Relaxed structures from a DFT study of the reaction O-H* + SiPh(OMe)3 → O-Si(OMe)3* + C6H6 (first ligand exchange) on amorphous SiO2 with 4.1 OH per nm²

They can include metastable forms and reference structures, such as a clean host or a free molecule. Learned potentials proposed many of the starting structures, and made any amorphous part.

A slab (C9H26O63Si30), relaxed in r2SCAN+rVV10 with the first 34 atoms held:
128
Lattice="12.0481 0 0 -0.1842 12.0409 0 0 0 27.5" pbc="T T F"
H 6.495 8.504 6
H 1.397 2.37 6.221
H 5.891 4.253 6.189
H 11.44 11.547 6.235
O 0.269 11.591 6.618
O 0.771 2.226 6.933
O 8.161 3.645 7.092
H 10.633 4.226 7.212
Si 6.606 3.958 7.436
Si 6.571 8.685 7.449
Si 0.771 0.764 7.654
O 7.192 10.182 7.743
H 2.94 4.14 7.884
Si 9.444 3.98 8.027
O 5.941 2.668 8.148
O 7.549 7.546 8.092
O 5.076 8.57 8.086
O 2.237 0.405 8.21
O 6.488 5.182 8.481
O 9.145 0.083 8.704
O 11.695 0.874 8.784
O 9.067 5.368 8.81
O 3.884 10.753 8.875
O 9.703 2.679 8.951
Si 7.654 6.183 8.968
Si 7.948 10.878 9
Si 3.326 0.06 9.347
Si 10.2 1.178 9.301
Si 4.285 9.267 9.312
O 8.806 9.659 9.647
O 2.968 8.441 9.835
O 6.863 11.426 10.101
O 5.329 9.28 10.562
O 2.308 11.819 10.685
Si 3.01 4.29 9.329
O 2.994 5.886 9.465
O 4.47 1.166 9.663
Si 5.364 2.517 9.668
O 4.383 3.75 9.99
O 1.806 3.568 10.14
O 7.322 6.414 10.538
Si 2.837 7.02 10.571
O 6.524 2.631 10.811
O 10.349 1.086 10.902
Si 9.196 9.478 11.218
O 1.391 6.798 11.273
O 11.728 3.258 11.542
O 10.678 10.003 11.519
O 4.128 7.026 11.571
Si 1.293 3.305 11.657
O 9.003 7.962 11.706
Si 7.107 11.493 11.705
O 9.05 3.179 11.765
Si 10.452 2.35 11.921
Si 4.958 8.395 11.903
O 7.965 0.864 12.026
Si 7.618 2.437 12
Si 7.662 7.085 11.962
Si 2.008 0.279 12.14
O 8.17 10.358 12.104
O 1.953 1.914 12.219
O 0.336 11.781 12.387
O 6.402 7.988 12.485
O 1.678 4.578 12.61
Si 1.169 6.124 12.741
O 5.862 11.34 12.73
O 3.971 9.257 12.843
Si 11.415 10.582 12.836
H 4.688 3.631 13.167
O 7.945 6.065 13.177
O 2.767 11.627 13.274
O 10.716 1.826 13.416
O 11.72 6.132 13.372
O 0.216 9.325 13.397
O 7.141 2.771 13.508
O 1.966 7.187 13.692
H 5.451 5.873 13.858
Si 3.375 10.271 13.949
O 10.367 11.242 13.901
C 4.337 4.059 14.098
Si 1.172 8.446 14.373
Si 5.949 11.309 14.381
Si 10.287 0.714 14.514
C 4.761 5.323 14.483
H 3.132 2.361 14.596
H 8.039 10.539 14.621
Si 8.26 6.505 14.729
O 9.729 7.213 14.732
O 8.711 0.934 14.796
O 6.19 0.767 14.949
Si 7.372 1.874 14.869
C 3.457 3.349 14.903
Si 11.207 6.59 14.87
O 2.294 9.491 14.883
O 7.138 10.315 14.882
O 4.576 10.679 14.935
H 7.111 8.428 15.112
O 7.146 7.485 15.34
O 0.181 7.736 15.447
O 8.339 5.169 15.654
C 4.299 5.891 15.666
O 11.055 0.904 15.902
H 9.259 4.981 15.924
O 11.053 5.331 15.865
H 12.011 1.084 16.012
H 7.527 3.739 16.042
H 4.646 6.873 15.96
C 2.971 3.906 16.09
O 7.301 2.795 16.17
H 3.357 0.477 16.251
H 11.753 4.787 16.296
H 1.727 11.492 16.39
C 3.403 5.19 16.46
O 1.541 1.46 16.556
C 2.409 0.339 16.775
Si 1.876 2.944 17.197
O 0.432 3.706 17.342
H 3.04 5.639 17.38
H 2.598 0.207 17.842
H 10.986 2.384 17.939
H 4.474 2.325 18.137
C 11.479 3.29 18.292
H 10.751 4.096 18.371
O 2.496 2.768 18.69
C 3.892 2.701 18.983
H 4.265 3.693 19.242
H 11.939 3.121 19.266
H 4.026 2.033 19.834

A slab (C9H26O63Si30), relaxed in r2SCAN+rVV10 with the first 34 atoms held:
128
Lattice="12.0481 0 0 -0.1842 12.0409 0 0 0 27.5" pbc="T T F"
H 6.495 8.504 6
H 1.397 2.37 6.221
H 5.891 4.253 6.189
H 11.44 11.547 6.235
O 0.269 11.591 6.618
O 0.771 2.226 6.933
O 8.161 3.645 7.092
H 10.633 4.226 7.212
Si 6.606 3.958 7.436
Si 6.571 8.685 7.449
Si 0.771 0.764 7.654
O 7.192 10.182 7.743
H 2.94 4.14 7.884
Si 9.444 3.98 8.027
O 5.941 2.668 8.148
O 7.549 7.546 8.092
O 5.076 8.57 8.086
O 2.237 0.405 8.21
O 6.488 5.182 8.481
O 9.145 0.083 8.704
O 11.695 0.874 8.784
O 9.067 5.368 8.81
O 3.884 10.753 8.875
O 9.703 2.679 8.951
Si 7.654 6.183 8.968
Si 7.948 10.878 9
Si 3.326 0.06 9.347
Si 10.2 1.178 9.301
Si 4.285 9.267 9.312
O 8.806 9.659 9.647
O 2.968 8.441 9.835
O 6.863 11.426 10.101
O 5.329 9.28 10.562
O 2.308 11.819 10.685
Si 3.011 4.291 9.329
O 3.002 5.887 9.461
O 4.47 1.165 9.662
Si 5.365 2.517 9.668
O 4.382 3.748 9.99
O 1.806 3.574 10.145
O 7.322 6.414 10.538
Si 2.84 7.019 10.569
O 6.525 2.632 10.809
O 10.353 1.087 10.902
Si 9.196 9.478 11.218
O 1.394 6.791 11.268
O 10.678 10.004 11.517
O 11.732 3.258 11.55
O 4.128 7.026 11.571
Si 1.296 3.306 11.662
O 9.003 7.962 11.707
Si 7.108 11.494 11.705
O 9.052 3.181 11.762
Si 10.453 2.35 11.922
Si 4.959 8.396 11.903
O 7.968 0.866 12.018
Si 7.62 2.438 11.996
Si 7.661 7.085 11.963
Si 2.008 0.281 12.14
O 8.17 10.358 12.104
O 1.958 1.915 12.221
O 0.336 11.784 12.384
O 6.402 7.989 12.486
O 1.682 4.578 12.619
Si 1.171 6.124 12.739
O 5.865 11.344 12.733
O 3.973 9.259 12.843
Si 11.417 10.583 12.833
H 4.698 3.575 13.228
O 7.94 6.066 13.18
O 2.766 11.628 13.274
O 10.71 1.825 13.418
O 11.72 6.138 13.364
O 0.22 9.326 13.392
O 7.143 2.771 13.504
O 1.967 7.188 13.688
H 5.412 5.853 13.857
Si 3.374 10.273 13.949
O 10.373 11.239 13.903
C 4.339 4.021 14.147
Si 1.174 8.446 14.369
Si 5.946 11.316 14.384
Si 10.279 0.709 14.511
C 4.734 5.304 14.497
H 3.179 2.308 14.692
Si 8.257 6.511 14.73
O 9.728 7.217 14.728
H 8.036 10.564 14.662
O 8.698 0.911 14.779
O 6.181 0.776 14.949
Si 7.373 1.872 14.864
Si 11.205 6.593 14.861
O 2.294 9.49 14.882
O 7.131 10.321 14.892
O 4.572 10.683 14.935
C 3.477 3.312 14.973
H 7.109 8.436 15.113
O 7.144 7.493 15.34
O 0.181 7.737 15.442
O 8.338 5.179 15.661
C 4.252 5.895 15.66
O 11.026 0.906 15.909
H 9.259 4.987 15.925
O 11.056 5.331 15.854
H 4.572 6.895 15.925
H 11.979 1.09 16.038
H 7.546 3.742 16.031
C 2.974 3.89 16.144
O 7.333 2.795 16.163
H 3.303 0.46 16.29
H 11.765 4.805 16.289
H 1.651 11.495 16.321
C 3.368 5.197 16.47
O 1.492 1.452 16.605
C 2.338 0.304 16.778
Si 1.867 2.922 17.238
O 0.448 3.746 17.365
H 2.982 5.674 17.366
H 2.497 0.107 17.838
H 10.866 2.528 17.802
C 11.445 3.331 18.259
H 10.806 4.195 18.434
O 2.48 2.608 18.71
H 4.265 3.673 18.829
H 11.868 2.995 19.207
C 3.401 3.408 19.442
H 2.922 4.323 19.802
H 3.737 2.826 20.299

A slab (C9H26O63Si30), relaxed in r2SCAN+rVV10 with the first 34 atoms held:
128
Lattice="12.0481 0 0 -0.1842 12.0409 0 0 0 27.5" pbc="T T F"
H 6.495 8.504 6
H 1.397 2.37 6.221
H 5.891 4.253 6.189
H 11.44 11.547 6.235
O 0.269 11.591 6.618
O 0.771 2.226 6.933
O 8.161 3.645 7.092
H 10.633 4.226 7.212
Si 6.606 3.958 7.436
Si 6.571 8.685 7.449
Si 0.771 0.764 7.654
O 7.192 10.182 7.743
H 2.94 4.14 7.884
Si 9.444 3.98 8.027
O 5.941 2.668 8.148
O 7.549 7.546 8.092
O 5.076 8.57 8.086
O 2.237 0.405 8.21
O 6.488 5.182 8.481
O 9.145 0.083 8.704
O 11.695 0.874 8.784
O 9.067 5.368 8.81
O 3.884 10.753 8.875
O 9.703 2.679 8.951
Si 7.654 6.183 8.968
Si 7.948 10.878 9
Si 3.326 0.06 9.347
Si 10.2 1.178 9.301
Si 4.285 9.267 9.312
O 8.806 9.659 9.647
O 2.968 8.441 9.835
O 6.863 11.426 10.101
O 5.329 9.28 10.562
O 2.308 11.819 10.685
Si 3.009 4.29 9.329
O 2.992 5.885 9.469
O 4.47 1.166 9.663
Si 5.365 2.517 9.669
O 4.382 3.749 9.99
O 1.804 3.566 10.14
O 7.32 6.413 10.538
Si 2.838 7.022 10.575
O 6.525 2.633 10.811
O 10.349 1.084 10.902
Si 9.198 9.475 11.216
O 1.394 6.803 11.281
O 11.726 3.257 11.543
O 10.684 9.992 11.509
O 4.129 7.026 11.574
Si 1.29 3.304 11.656
O 9 7.96 11.705
Si 7.11 11.493 11.705
O 9.051 3.177 11.773
Si 10.452 2.346 11.922
Si 4.958 8.397 11.905
O 7.966 0.866 12.023
Si 7.616 2.438 12.002
Si 7.657 7.085 11.963
Si 2.009 0.28 12.14
O 8.177 10.361 12.103
O 1.952 1.914 12.221
O 0.338 11.778 12.38
O 6.402 7.994 12.486
O 1.676 4.577 12.61
Si 1.172 6.125 12.746
O 5.868 11.342 12.733
O 3.97 9.261 12.842
Si 11.425 10.57 12.823
O 7.933 6.069 13.184
H 4.551 3.728 13.26
O 2.767 11.631 13.276
O 10.726 1.813 13.414
O 11.72 6.141 13.368
O 0.238 9.317 13.376
O 7.138 2.768 13.511
O 1.974 7.176 13.707
O 10.376 11.223 13.89
Si 3.377 10.276 13.95
H 5.424 5.894 14.062
C 4.251 4.107 14.23
Si 1.181 8.445 14.372
Si 5.954 11.313 14.384
Si 10.298 0.693 14.503
H 2.978 2.441 14.649
H 8.044 10.544 14.635
C 4.742 5.325 14.68
Si 8.251 6.527 14.731
O 9.72 7.236 14.717
O 8.723 0.916 14.785
Si 7.392 1.87 14.869
Si 11.196 6.608 14.859
O 2.297 9.494 14.885
O 7.141 10.315 14.885
O 4.579 10.684 14.934
O 6.204 0.769 14.958
C 3.364 3.386 15.017
H 7.106 8.455 15.109
O 7.14 7.511 15.338
O 0.173 7.751 15.439
O 8.331 5.2 15.669
O 11.068 0.873 15.893
H 9.255 5.019 15.932
O 11.03 5.355 15.858
C 4.354 5.822 15.921
H 12.03 0.984 16.015
H 7.548 3.747 16.034
H 3.431 0.637 16.084
O 7.371 2.793 16.168
H 11.719 4.763 16.243
C 2.956 3.872 16.265
H 4.759 6.766 16.267
H 2.029 11.461 16.545
O 1.577 1.363 16.709
C 3.468 5.101 16.707
C 2.634 0.393 16.788
O 0.291 3.562 17.197
Si 1.793 2.894 17.286
H 10.327 3.191 17.429
H 3.176 5.49 17.677
H 3.055 0.359 17.796
C 11.241 3.127 18.017
H 11.365 2.088 18.322
O 2.339 2.839 18.815
H 11.166 3.773 18.893
H 1.416 1.088 19.487
C 1.859 2.014 19.866
H 2.7 1.763 20.512
H 1.109 2.548 20.455

A slab (C9H26O63Si30), relaxed in r2SCAN+rVV10 with the first 34 atoms held:
128
Lattice="12.0481 0 0 -0.1842 12.0409 0 0 0 27.5" pbc="T T F"
H 6.495 8.504 6
H 1.397 2.37 6.221
H 5.891 4.253 6.189
H 11.44 11.547 6.236
O 0.269 11.59 6.618
O 0.771 2.226 6.933
O 8.161 3.645 7.092
H 10.634 4.226 7.212
Si 6.606 3.958 7.436
Si 6.571 8.685 7.449
Si 0.771 0.764 7.654
O 7.192 10.182 7.744
H 2.94 4.14 7.884
Si 9.444 3.98 8.027
O 5.941 2.668 8.148
O 7.549 7.546 8.092
O 5.076 8.57 8.086
O 2.237 0.405 8.21
O 6.488 5.182 8.481
O 9.145 0.083 8.704
O 11.695 0.874 8.784
O 9.067 5.368 8.81
O 3.884 10.753 8.875
O 9.703 2.679 8.951
Si 7.654 6.183 8.968
Si 7.948 10.878 9
Si 3.326 0.06 9.346
Si 10.2 1.178 9.301
Si 4.285 9.267 9.312
O 8.806 9.659 9.647
O 2.968 8.441 9.835
O 6.863 11.426 10.101
O 5.329 9.28 10.562
O 2.308 11.819 10.685
Si 3.017 4.296 9.33
O 3.008 5.891 9.47
O 4.469 1.166 9.662
Si 5.366 2.515 9.672
O 4.389 3.751 9.989
O 1.812 3.582 10.146
O 7.317 6.412 10.537
Si 2.841 7.023 10.579
O 6.516 2.617 10.83
O 10.356 1.093 10.9
Si 9.195 9.468 11.214
O 1.396 6.795 11.282
O 11.725 3.288 11.525
O 10.684 9.979 11.501
O 4.124 7.036 11.587
O 9.044 3.19 11.733
Si 1.291 3.316 11.658
O 8.997 7.954 11.706
Si 7.113 11.493 11.705
Si 10.451 2.374 11.896
Si 4.957 8.406 11.912
O 7.981 0.86 12.035
Si 7.627 2.434 12.005
Si 7.653 7.082 11.964
Si 1.996 0.281 12.135
O 8.173 10.354 12.1
O 1.927 1.913 12.208
O 0.326 11.773 12.368
O 6.401 7.994 12.487
O 1.68 4.578 12.627
O 5.867 11.348 12.73
Si 1.175 6.126 12.753
Si 11.42 10.564 12.814
O 3.979 9.274 12.856
O 7.932 6.06 13.179
H 4.481 2.738 13.338
O 2.755 11.637 13.273
O 10.707 1.85 13.39
O 11.72 6.132 13.375
O 0.228 9.317 13.381
O 7.201 2.767 13.53
H 5.374 5.031 13.587
O 1.967 7.188 13.708
O 10.351 11.219 13.862
Si 3.371 10.291 13.958
C 4.155 3.361 14.163
C 4.652 4.651 14.301
Si 1.175 8.455 14.38
Si 5.961 11.309 14.381
Si 10.352 0.696 14.466
H 8.038 10.495 14.609
Si 8.24 6.51 14.73
O 9.712 7.217 14.736
O 8.803 0.95 14.858
Si 7.445 1.868 14.89
Si 11.195 6.601 14.862
O 2.292 9.504 14.889
O 7.132 10.286 14.868
O 4.571 10.72 14.937
O 6.269 0.757 14.957
H 2.874 1.85 14.952
C 3.242 2.862 15.081
H 7.066 8.419 15.105
O 7.113 7.477 15.334
C 4.223 5.452 15.352
O 0.166 7.748 15.44
H 4.615 6.456 15.461
O 11.372 0.786 15.707
O 8.322 5.182 15.666
H 9.241 5.012 15.948
O 11.04 5.345 15.87
H 11.659 1.66 16.026
H 7.545 3.744 16.054
H 11.687 4.646 16.088
O 7.386 2.788 16.192
C 2.805 3.646 16.157
C 3.305 4.953 16.269
H 1.759 0.106 16.374
H 3.446 0.515 16.809
O 0.109 3.146 16.943
H 2.981 5.582 17.093
C 2.439 0.344 17.196
H 10.149 2.931 17.363
Si 1.689 3.003 17.476
O 1.979 1.477 17.927
C 11.086 3.021 17.913
H 2.28 11.538 17.881
H 11.232 2.127 18.519
H 11.066 3.904 18.549
O 1.718 3.924 18.813
H 3.715 4.289 19.278
C 2.798 3.914 19.741
H 2.975 2.905 20.117
H 2.528 4.565 20.571

A slab (C3H20O63Si30), relaxed in r2SCAN+rVV10 with the first 34 atoms held:
116
Lattice="12.0481 0 0 -0.1842 12.0409 0 0 0 27.5" pbc="T T F"
H 6.495 8.504 6
H 1.397 2.37 6.221
H 5.891 4.253 6.189
H 11.44 11.547 6.235
O 0.269 11.591 6.618
O 0.771 2.226 6.933
O 8.161 3.645 7.092
H 10.633 4.226 7.212
Si 6.606 3.958 7.436
Si 6.571 8.685 7.449
Si 0.771 0.764 7.654
O 7.192 10.182 7.743
H 2.94 4.14 7.884
Si 9.444 3.98 8.027
O 5.941 2.668 8.148
O 7.549 7.546 8.092
O 5.076 8.57 8.086
O 2.237 0.405 8.21
O 6.488 5.182 8.481
O 9.145 0.083 8.704
O 11.695 0.874 8.784
O 9.067 5.368 8.81
O 3.884 10.753 8.875
O 9.703 2.679 8.951
Si 7.654 6.183 8.968
Si 7.948 10.878 9
Si 3.326 0.06 9.347
Si 10.2 1.178 9.301
Si 4.285 9.267 9.312
O 8.806 9.659 9.647
O 2.968 8.441 9.835
O 6.863 11.426 10.101
O 5.329 9.28 10.562
O 2.308 11.819 10.685
Si 3.016 4.303 9.327
O 3.03 5.899 9.453
O 4.473 1.162 9.659
Si 5.365 2.514 9.669
O 4.379 3.743 9.989
O 1.796 3.623 10.15
O 7.322 6.418 10.536
Si 2.855 7.019 10.572
O 6.524 2.622 10.814
O 10.355 1.099 10.901
Si 9.199 9.474 11.215
O 1.414 6.774 11.28
O 10.685 9.999 11.497
O 11.733 3.284 11.555
O 4.136 7.032 11.581
Si 1.301 3.318 11.664
O 9.005 7.96 11.71
Si 7.111 11.495 11.705
O 9.042 3.189 11.76
Si 10.451 2.373 11.906
Si 4.967 8.402 11.911
O 7.973 0.865 12.034
Si 7.614 2.438 12.006
Si 7.66 7.083 11.964
Si 2.011 0.289 12.14
O 8.18 10.363 12.104
O 1.97 1.921 12.176
O 0.335 11.792 12.375
O 6.414 8.001 12.487
O 1.708 4.566 12.655
O 5.868 11.34 12.732
Si 1.189 6.114 12.752
Si 11.433 10.576 12.807
O 3.983 9.262 12.856
O 7.943 6.055 13.171
O 2.771 11.628 13.261
O 10.705 1.837 13.399
O 11.731 6.125 13.366
O 0.239 9.317 13.358
O 7.151 2.76 13.524
O 1.976 7.177 13.712
O 10.371 11.221 13.875
Si 3.374 10.284 13.951
H 3.223 2.696 14.372
Si 1.178 8.453 14.364
Si 5.953 11.297 14.383
Si 10.312 0.693 14.465
H 8.015 10.432 14.525
Si 8.25 6.484 14.725
O 9.718 7.206 14.732
O 8.764 0.936 14.836
Si 7.408 1.862 14.881
Si 11.202 6.597 14.851
O 2.287 9.504 14.879
O 7.126 10.276 14.868
O 4.565 10.708 14.942
O 6.238 0.748 14.96
O 1.521 1.848 15.129
H 7.042 8.368 15.124
C 2.853 2.34 15.332
O 7.123 7.43 15.356
O 0.161 7.758 15.424
O 8.36 5.141 15.639
H 3.504 1.541 15.693
O 11.239 0.86 15.769
H 9.28 4.988 15.926
O 11.07 5.347 15.868
H 2.864 3.166 16.046
H 11.681 4.603 16.04
H 7.574 3.726 16.051
O 7.344 2.782 16.181
Si 0.482 1.65 16.35
O 0.059 3.129 16.914
H 2.24 11.451 16.923
H 0.555 10.898 17.084
C 1.332 11.53 17.524
O 1.084 0.846 17.615
H 10.284 2.881 17.901
C 11.296 3.244 18.099
H 11.256 4.297 18.368
H 1.544 11.179 18.533
H 11.741 2.671 18.913

A slab (C3H20O63Si30), relaxed in r2SCAN+rVV10 with the first 34 atoms held:
116
Lattice="12.0481 0 0 -0.1842 12.0409 0 0 0 27.5" pbc="T T F"
H 6.495 8.504 6
H 1.397 2.37 6.221
H 5.891 4.253 6.189
H 11.44 11.547 6.235
O 0.269 11.591 6.618
O 0.771 2.226 6.933
O 8.161 3.645 7.092
H 10.633 4.226 7.212
Si 6.606 3.958 7.436
Si 6.571 8.685 7.449
Si 0.771 0.764 7.654
O 7.192 10.182 7.743
H 2.94 4.14 7.884
Si 9.444 3.98 8.027
O 5.941 2.668 8.148
O 7.549 7.546 8.092
O 5.076 8.57 8.086
O 2.237 0.405 8.21
O 6.488 5.182 8.481
O 9.145 0.083 8.704
O 11.695 0.874 8.784
O 9.067 5.368 8.81
O 3.884 10.753 8.875
O 9.703 2.679 8.951
Si 7.654 6.183 8.968
Si 7.948 10.878 9
Si 3.326 0.06 9.347
Si 10.2 1.178 9.301
Si 4.285 9.267 9.312
O 8.806 9.659 9.647
O 2.968 8.441 9.835
O 6.863 11.426 10.101
O 5.329 9.28 10.562
O 2.308 11.819 10.685
Si 3.016 4.303 9.327
O 3.03 5.899 9.453
O 4.473 1.162 9.659
Si 5.364 2.514 9.669
O 4.379 3.742 9.99
O 1.795 3.623 10.147
O 7.322 6.418 10.536
Si 2.855 7.019 10.571
O 6.524 2.622 10.814
O 10.356 1.1 10.901
Si 9.197 9.475 11.216
O 1.413 6.773 11.277
O 10.682 10.001 11.503
O 11.732 3.287 11.553
O 4.136 7.032 11.581
Si 1.301 3.318 11.662
O 9.004 7.96 11.71
Si 7.11 11.496 11.705
O 9.041 3.191 11.757
Si 10.451 2.375 11.905
Si 4.966 8.402 11.911
O 7.973 0.865 12.035
Si 7.614 2.438 12.006
Si 7.66 7.083 11.964
Si 2.01 0.289 12.139
O 8.177 10.362 12.104
O 1.968 1.921 12.172
O 0.335 11.791 12.376
O 6.413 8 12.487
O 1.709 4.566 12.652
Si 1.19 6.114 12.75
O 5.867 11.342 12.731
Si 11.431 10.577 12.812
O 3.983 9.262 12.857
O 7.943 6.055 13.171
O 2.771 11.628 13.26
O 10.704 1.842 13.398
O 11.732 6.123 13.364
O 0.233 9.318 13.366
O 7.152 2.762 13.523
O 1.976 7.177 13.71
O 10.372 11.227 13.882
Si 3.374 10.284 13.951
H 3.304 2.488 14.323
Si 1.177 8.451 14.365
Si 5.952 11.299 14.382
Si 10.313 0.702 14.468
H 8.017 10.441 14.539
Si 8.252 6.481 14.725
O 9.721 7.202 14.733
O 8.766 0.943 14.84
Si 7.407 1.865 14.881
Si 11.204 6.592 14.851
O 2.288 9.502 14.879
O 7.125 10.279 14.868
O 4.565 10.708 14.941
O 6.239 0.75 14.959
O 1.527 1.844 15.108
H 7.041 8.362 15.121
C 2.862 2.331 15.305
O 7.127 7.427 15.36
O 0.165 7.751 15.426
O 8.363 5.138 15.638
O 11.243 0.879 15.77
H 2.854 3.279 15.848
H 3.462 1.603 15.855
H 9.285 4.982 15.92
O 11.07 5.338 15.862
H 11.683 4.596 16.039
H 7.574 3.728 16.054
O 7.334 2.786 16.181
Si 0.498 1.656 16.34
O 0.096 3.14 16.908
H 2.235 11.415 16.938
H 0.534 10.906 17.073
C 1.318 11.52 17.523
O 1.103 0.847 17.599
H 10.435 2.77 18.053
C 11.406 3.262 18.139
H 11.256 4.324 18.326
H 1.504 11.17 18.537
H 11.972 2.819 18.957

A slab (C3H20O63Si30), relaxed in r2SCAN+rVV10 with the first 34 atoms held:
116
Lattice="12.0481 0 0 -0.1842 12.0409 0 0 0 27.5" pbc="T T F"
H 6.495 8.504 6
H 1.397 2.37 6.221
H 5.891 4.253 6.189
H 11.44 11.547 6.235
O 0.269 11.591 6.618
O 0.771 2.226 6.933
O 8.161 3.645 7.092
H 10.633 4.226 7.212
Si 6.606 3.958 7.436
Si 6.571 8.685 7.449
Si 0.771 0.764 7.654
O 7.192 10.182 7.743
H 2.94 4.14 7.884
Si 9.444 3.98 8.027
O 5.941 2.668 8.148
O 7.549 7.546 8.092
O 5.076 8.57 8.086
O 2.237 0.405 8.21
O 6.488 5.182 8.481
O 9.145 0.083 8.704
O 11.695 0.874 8.784
O 9.067 5.368 8.81
O 3.884 10.753 8.875
O 9.703 2.679 8.951
Si 7.654 6.183 8.968
Si 7.948 10.878 9
Si 3.326 0.06 9.347
Si 10.2 1.178 9.301
Si 4.285 9.267 9.312
O 8.806 9.659 9.647
O 2.968 8.441 9.835
O 6.863 11.426 10.101
O 5.329 9.28 10.562
O 2.308 11.819 10.685
Si 3.016 4.303 9.326
O 3.031 5.899 9.453
O 4.473 1.162 9.659
Si 5.363 2.514 9.669
O 4.378 3.742 9.989
O 1.793 3.621 10.143
O 7.322 6.418 10.537
Si 2.856 7.02 10.571
O 6.522 2.622 10.814
O 10.355 1.1 10.901
Si 9.198 9.475 11.216
O 1.412 6.772 11.274
O 11.729 3.288 11.55
O 10.683 10.001 11.504
O 4.134 7.032 11.582
Si 1.298 3.317 11.657
O 9.004 7.961 11.711
Si 7.111 11.495 11.705
O 9.038 3.191 11.756
Si 10.448 2.377 11.903
Si 4.965 8.403 11.912
O 7.972 0.866 12.035
Si 7.612 2.438 12.005
Si 7.66 7.083 11.964
Si 2.011 0.288 12.14
O 8.178 10.362 12.104
O 1.963 1.921 12.171
O 0.338 11.786 12.382
O 6.412 7.999 12.489
O 1.709 4.566 12.646
Si 1.189 6.115 12.746
O 5.868 11.34 12.731
Si 11.429 10.575 12.816
O 3.983 9.262 12.859
O 7.943 6.054 13.171
O 2.775 11.629 13.26
O 10.701 1.845 13.397
O 11.73 6.118 13.359
O 0.222 9.312 13.375
O 7.149 2.762 13.523
O 1.973 7.178 13.706
O 10.368 11.231 13.88
Si 3.371 10.284 13.954
H 3.077 2.974 14.351
Si 1.174 8.45 14.371
Si 5.953 11.294 14.382
Si 10.311 0.704 14.466
H 8.021 10.445 14.556
Si 8.254 6.474 14.726
O 9.724 7.189 14.738
O 8.763 0.945 14.839
Si 11.209 6.581 14.85
Si 7.403 1.863 14.88
O 2.286 9.5 14.879
O 7.126 10.276 14.872
O 4.566 10.706 14.942
O 6.236 0.746 14.959
O 1.542 1.846 15.107
H 7.042 8.353 15.124
C 2.855 2.399 15.249
H 3.589 1.598 15.351
O 7.131 7.418 15.366
O 0.169 7.734 15.429
O 8.365 5.127 15.637
O 11.234 0.89 15.769
H 9.287 4.966 15.911
O 11.079 5.315 15.852
H 11.713 4.593 16.026
H 2.919 3.064 16.114
H 7.569 3.724 16.052
O 7.324 2.784 16.181
Si 0.513 1.615 16.33
O 0.149 3.11 16.922
O 1.047 0.668 17.526
H 3.116 0.647 17.718
H 10.326 2.942 17.832
C 11.354 3.219 18.082
C 2.223 0.911 18.289
H 11.379 4.255 18.414
H 2.293 1.96 18.596
H 11.716 2.57 18.88
H 2.178 0.287 19.18

A slab (C3H20O63Si30), relaxed in r2SCAN+rVV10 with the first 34 atoms held:
116
Lattice="12.0481 0 0 -0.1842 12.0409 0 0 0 27.5" pbc="T T F"
H 6.495 8.504 6
H 1.397 2.37 6.221
H 5.891 4.253 6.189
H 11.44 11.547 6.236
O 0.269 11.59 6.618
O 0.771 2.226 6.933
O 8.161 3.645 7.092
H 10.634 4.226 7.212
Si 6.606 3.958 7.436
Si 6.571 8.685 7.449
Si 0.771 0.764 7.654
O 7.192 10.182 7.744
H 2.94 4.14 7.884
Si 9.444 3.98 8.027
O 5.941 2.668 8.148
O 7.549 7.546 8.092
O 5.076 8.57 8.086
O 2.237 0.405 8.21
O 6.488 5.182 8.481
O 9.145 0.083 8.704
O 11.695 0.874 8.784
O 9.067 5.368 8.81
O 3.884 10.753 8.875
O 9.703 2.679 8.951
Si 7.654 6.183 8.968
Si 7.948 10.878 9
Si 3.326 0.06 9.346
Si 10.2 1.178 9.301
Si 4.285 9.267 9.312
O 8.806 9.659 9.647
O 2.968 8.441 9.835
O 6.863 11.426 10.101
O 5.329 9.28 10.562
O 2.308 11.819 10.685
Si 3.016 4.303 9.327
O 3.03 5.899 9.454
O 4.473 1.162 9.659
Si 5.364 2.514 9.67
O 4.378 3.743 9.99
O 1.795 3.623 10.149
O 7.322 6.418 10.536
Si 2.855 7.02 10.572
O 6.523 2.623 10.815
O 10.357 1.1 10.901
Si 9.197 9.474 11.215
O 1.414 6.773 11.28
O 10.684 9.999 11.5
O 11.733 3.286 11.555
O 4.135 7.032 11.582
Si 1.302 3.318 11.664
O 9.005 7.96 11.71
Si 7.111 11.496 11.705
O 9.042 3.191 11.757
Si 10.451 2.375 11.905
Si 4.966 8.402 11.912
O 7.975 0.866 12.032
Si 7.615 2.438 12.005
Si 7.66 7.083 11.964
Si 2.01 0.289 12.139
O 8.179 10.363 12.103
O 1.969 1.92 12.174
O 0.335 11.791 12.376
O 6.413 8.001 12.487
O 1.71 4.566 12.654
O 5.869 11.343 12.732
Si 1.19 6.114 12.752
Si 11.433 10.575 12.809
O 3.983 9.263 12.857
O 7.942 6.055 13.171
O 2.77 11.629 13.261
O 10.703 1.839 13.398
O 11.732 6.124 13.366
O 0.238 9.317 13.361
O 7.155 2.761 13.524
O 1.977 7.176 13.712
O 10.374 11.222 13.879
Si 3.374 10.286 13.952
H 3.328 2.417 14.335
Si 1.179 8.452 14.365
Si 5.953 11.301 14.384
Si 10.315 0.696 14.465
H 8.019 10.449 14.553
Si 8.25 6.486 14.724
O 9.719 7.207 14.73
O 8.767 0.934 14.837
Si 7.412 1.863 14.881
Si 11.202 6.596 14.851
O 2.288 9.503 14.88
O 7.124 10.28 14.871
O 4.565 10.71 14.942
O 6.24 0.752 14.962
O 1.516 1.878 15.116
H 7.042 8.368 15.12
C 2.845 2.379 15.31
O 7.125 7.432 15.358
O 0.163 7.755 15.425
O 8.361 5.144 15.64
H 2.822 3.385 15.735
O 11.245 0.869 15.766
H 9.283 4.991 15.924
O 11.065 5.346 15.867
H 3.418 1.72 15.967
H 11.675 4.602 16.048
H 7.581 3.728 16.05
O 7.352 2.784 16.181
Si 0.486 1.665 16.344
O 0.055 3.137 16.918
H 0.568 10.919 17.03
H 2.267 11.448 16.953
C 1.332 11.534 17.513
O 1.102 0.856 17.599
H 10.293 2.839 17.917
C 11.293 3.238 18.105
H 11.219 4.292 18.363
H 1.492 11.169 18.526
H 11.761 2.691 18.923
